Relaxed structures: F-43m AlAs(110) on Fm-3m Rb2Se(110)

6 cells of AlAs(110) on 3 of Rb2Se(110), with [1-11] along [1-1-2]; the film is strained by −0.3% and −0.3% in the plane and +0.2% along its normal. The learned potential PET-MAD placed the film on the substrate, for up to three pairs of terminations. DFT then relaxed up to 6 Å on each side of the interface, with the rest of the substrate held and the rest of the film rigid, and the same atoms of each slab alone.

The interface (54 Al, 54 As, 42 Rb and 21 Se atoms), relaxed in r2SCAN+rVV10:
171
Lattice="5.6517 7.9927 0 -11.3034 7.9927 0 0 0 50.4" pbc="T T F"
Rb -8.483 6.105 7.212
Rb -2.832 6.105 7.212
Rb 2.82 6.105 7.212
Rb -8.485 9.875 7.213
Rb -2.833 9.875 7.213
Rb 2.819 9.875 7.213
Se -5.664 7.99 7.419
Se -0.012 7.99 7.419
Se 5.64 7.99 7.419
Se -2.834 3.995 9.969
Se 2.818 3.995 9.969
Se -2.834 11.988 9.969
Rb -0.003 2.016 10.117
Rb -5.657 5.972 10.122
Rb -0.005 5.972 10.122
Rb -5.654 10.008 10.117
Rb -0.003 10.008 10.117
Rb -5.656 13.965 10.122
Se 0 0 12.898
Rb -2.826 1.998 12.898
Rb -8.477 5.995 12.898
Rb -2.826 5.995 12.898
Rb 2.826 5.994 12.898
Se -5.652 7.993 12.898
Se 0 7.993 12.898
Rb -8.477 9.991 12.898
Rb -2.826 9.991 12.898
Rb 0 1.998 15.724
Se -2.826 3.996 15.724
Se 2.826 3.996 15.724
Rb -5.652 5.995 15.724
Rb 0 5.995 15.724
Rb -5.652 9.991 15.724
Rb 0 9.991 15.724
Se -2.826 11.989 15.724
Rb -5.652 13.987 15.724
Se 0 0 18.55
Rb -2.826 1.998 18.55
Rb -8.477 5.995 18.55
Rb -2.826 5.995 18.55
Rb 2.826 5.994 18.55
Se -5.652 7.993 18.55
Se 0 7.993 18.55
Rb -8.477 9.991 18.55
Rb -2.826 9.991 18.55
Se -2.651 4.075 21.246
Rb 0.133 1.843 21.326
Se 2.708 3.993 21.304
Rb 0.065 5.986 21.258
Se -2.916 11.953 21.272
Rb -5.617 5.894 21.44
Rb -5.695 10 21.399
Rb 0.004 10.191 21.55
Rb -5.844 13.868 21.569
Rb -8.391 6.298 23.61
Rb -1.824 2.618 24.117
Rb -3.233 6.119 24.228
Se -6.022 8.376 24.354
Rb -8.375 10.55 24.367
Se -5.593 15.69 24.546
Se 0.363 11.371 24.636
Rb -3.174 10.862 24.886
Rb 2.399 7.06 25.244
Al -6.668 7.652 26.678
As -0.746 8.371 26.717
As -6.457 12.483 26.68
Al -5.073 14.592 26.691
As 0.973 3.212 26.841
Al 0.559 10.517 26.837
As -2.715 13.83 26.752
As -4.404 6.91 27.043
As 2.905 9.814 27.024
Al 2.669 4.724 27.644
Al -2.954 8.667 27.602
Al -1.244 3.523 27.677
As -7.356 9.15 28.682
Al -9.732 9.796 28.823
Al -6.017 11.207 28.778
Al -2.25 12.666 28.838
As -5.521 15.822 28.833
Al -0.341 7.246 28.878
As -3.63 10.597 28.896
As 0.047 11.817 28.895
As 2.016 6.578 29.017
Al 3.469 8.563 29.005
Al -4.176 5.779 29.104
As -1.778 5.277 29.151
As 1.124 3.137 30.893
Al -6.979 7.923 30.855
As -0.83 8.527 30.928
Al -3.189 9.229 30.939
Al 0.553 10.543 30.919
As -6.44 12.495 30.884
As -2.702 13.88 30.931
Al -5.055 14.538 30.896
Al -1.225 3.823 31.034
Al 2.505 5.168 30.997
As -4.628 7.237 31.001
As 2.93 9.879 30.987
As -1.761 5.204 32.947
Al -4.118 5.874 32.948
As 2.007 6.536 32.947
Al -0.35 7.206 32.948
Al 3.417 8.538 32.948
As -7.413 9.2 32.947
Al -9.77 9.87 32.948
As -3.645 10.532 32.947
Al -6.002 11.202 32.948
As 0.123 11.864 32.947
Al -2.234 12.534 32.948
As -5.529 15.861 32.947
As 1.065 3.206 34.956
Al -1.292 3.876 34.956
Al 2.476 5.208 34.956
As -4.587 7.202 34.956
Al -6.944 7.872 34.956
As -0.819 8.534 34.956
Al -3.176 9.204 34.956
As 2.949 9.866 34.956
Al 0.592 10.536 34.956
As -6.471 12.53 34.956
As -2.703 13.863 34.956
Al -5.06 14.533 34.956
As -1.761 5.204 36.964
Al -4.118 5.874 36.965
As 2.007 6.536 36.964
Al -0.35 7.206 36.965
Al 3.417 8.538 36.965
As -7.413 9.2 36.964
Al -9.77 9.87 36.965
As -3.645 10.532 36.964
Al -6.002 11.202 36.965
As 0.123 11.864 36.964
Al -2.234 12.534 36.965
As -5.529 15.861 36.964
As 1.074 3.179 38.99
Al -1.286 3.861 38.95
Al 2.481 5.193 38.95
As -4.577 7.176 38.99
Al -6.938 7.857 38.95
As -0.81 8.508 38.99
Al -3.17 9.19 38.95
As 2.958 9.84 38.99
Al 0.597 10.522 38.95
As -6.461 12.504 38.99
As -2.694 13.836 38.99
Al -5.054 14.518 38.95
As -1.766 5.211 40.955
As 2.002 6.543 40.955
As -7.417 9.208 40.955
As -3.65 10.54 40.955
As 0.118 11.872 40.955
As -5.533 15.868 40.955
Al -4.124 5.888 41.071
Al -0.356 7.22 41.071
Al 3.412 8.552 41.071
Al -9.775 9.884 41.071
Al -6.007 11.216 41.071
Al -2.24 12.548 41.071
Al -1.151 3.469 42.517
Al 2.617 4.801 42.517
Al -6.802 7.465 42.517
Al -3.035 8.798 42.517
Al 0.733 10.13 42.517
Al -4.918 14.126 42.517
As 1.119 3.042 43.198
As -4.533 7.038 43.198
As -0.765 8.37 43.198
As 3.003 9.703 43.198
As -6.417 12.367 43.198
As -2.649 13.699 43.198

The strained slab of F-43m AlAs(110) alone (54 Al and 54 As atoms), relaxed in r2SCAN+rVV10:
108
Lattice="5.6517 7.9927 0 -11.3034 7.9927 0 0 0 30.24" pbc="T T F"
As 1.124 3.041 6.872
As -4.527 7.036 6.871
As -0.76 8.368 6.871
As 3.007 9.7 6.871
As -6.411 12.365 6.872
As -2.643 13.697 6.871
Al -1.148 3.472 7.551
Al 2.62 4.805 7.552
Al -6.799 7.468 7.552
Al -3.032 8.801 7.552
Al 0.735 10.133 7.551
Al -4.915 14.13 7.552
Al -4.12 5.886 9.006
Al -0.353 7.218 9.006
Al 3.415 8.55 9.006
Al -9.772 9.882 9.007
Al -6.004 11.214 9.007
Al -2.236 12.546 9.007
As -1.762 5.21 9.113
As 2.005 6.542 9.113
As -7.414 9.206 9.113
As -3.646 10.539 9.113
As 0.122 11.871 9.113
As -5.53 15.867 9.114
As 1.076 3.179 11.081
Al -1.285 3.86 11.123
Al 2.483 5.192 11.123
As -4.575 7.175 11.081
Al -6.936 7.857 11.123
As -0.808 8.507 11.081
Al -3.168 9.189 11.123
As 2.96 9.839 11.081
Al 0.599 10.521 11.123
As -6.46 12.503 11.081
As -2.692 13.836 11.081
Al -5.052 14.517 11.123
As -1.758 5.2 13.109
Al -4.115 5.87 13.11
As 2.01 6.532 13.109
Al -0.347 7.202 13.11
Al 3.421 8.534 13.11
As -7.41 9.197 13.109
Al -9.767 9.867 13.11
As -3.642 10.529 13.109
Al -5.999 11.199 13.11
As 0.126 11.861 13.109
Al -2.231 12.531 13.11
As -5.526 15.857 13.109
As 1.068 3.202 15.118
Al -1.289 3.872 15.118
Al 2.479 5.204 15.118
As -4.584 7.198 15.118
Al -6.941 7.868 15.118
As -0.816 8.53 15.118
Al -3.173 9.2 15.118
As 2.952 9.863 15.118
Al 0.595 10.533 15.118
As -6.468 12.527 15.118
As -2.7 13.859 15.118
Al -5.057 14.529 15.118
As -1.758 5.2 17.126
Al -4.115 5.87 17.127
As 2.01 6.532 17.126
Al -0.347 7.202 17.127
Al 3.421 8.534 17.127
As -7.41 9.197 17.126
Al -9.767 9.867 17.127
As -3.642 10.529 17.126
Al -5.999 11.199 17.127
As 0.126 11.861 17.126
Al -2.231 12.531 17.127
As -5.526 15.857 17.126
Al -1.283 3.857 19.112
Al 2.484 5.189 19.112
Al -6.935 7.854 19.112
Al -3.167 9.186 19.112
Al 0.601 10.518 19.112
Al -5.051 14.514 19.112
As 1.077 3.176 19.152
As -4.574 7.172 19.152
As -0.807 8.504 19.152
As 2.961 9.836 19.152
As -6.458 12.501 19.152
As -2.691 13.833 19.152
As -1.763 5.208 21.117
As 2.005 6.54 21.117
As -7.414 9.204 21.117
As -3.646 10.536 21.117
As 0.121 11.868 21.117
As -5.53 15.864 21.117
Al -4.12 5.884 21.233
Al -0.353 7.216 21.233
Al 3.415 8.548 21.233
Al -9.772 9.88 21.233
Al -6.004 11.212 21.233
Al -2.237 12.544 21.233
Al -1.148 3.465 22.679
Al 2.62 4.798 22.679
Al -6.799 7.462 22.679
Al -3.031 8.794 22.679
Al 0.736 10.126 22.679
Al -4.915 14.122 22.679
As 1.122 3.038 23.36
As -4.53 7.035 23.36
As -0.762 8.367 23.36
As 3.006 9.699 23.36
As -6.413 12.363 23.36
As -2.646 13.695 23.36
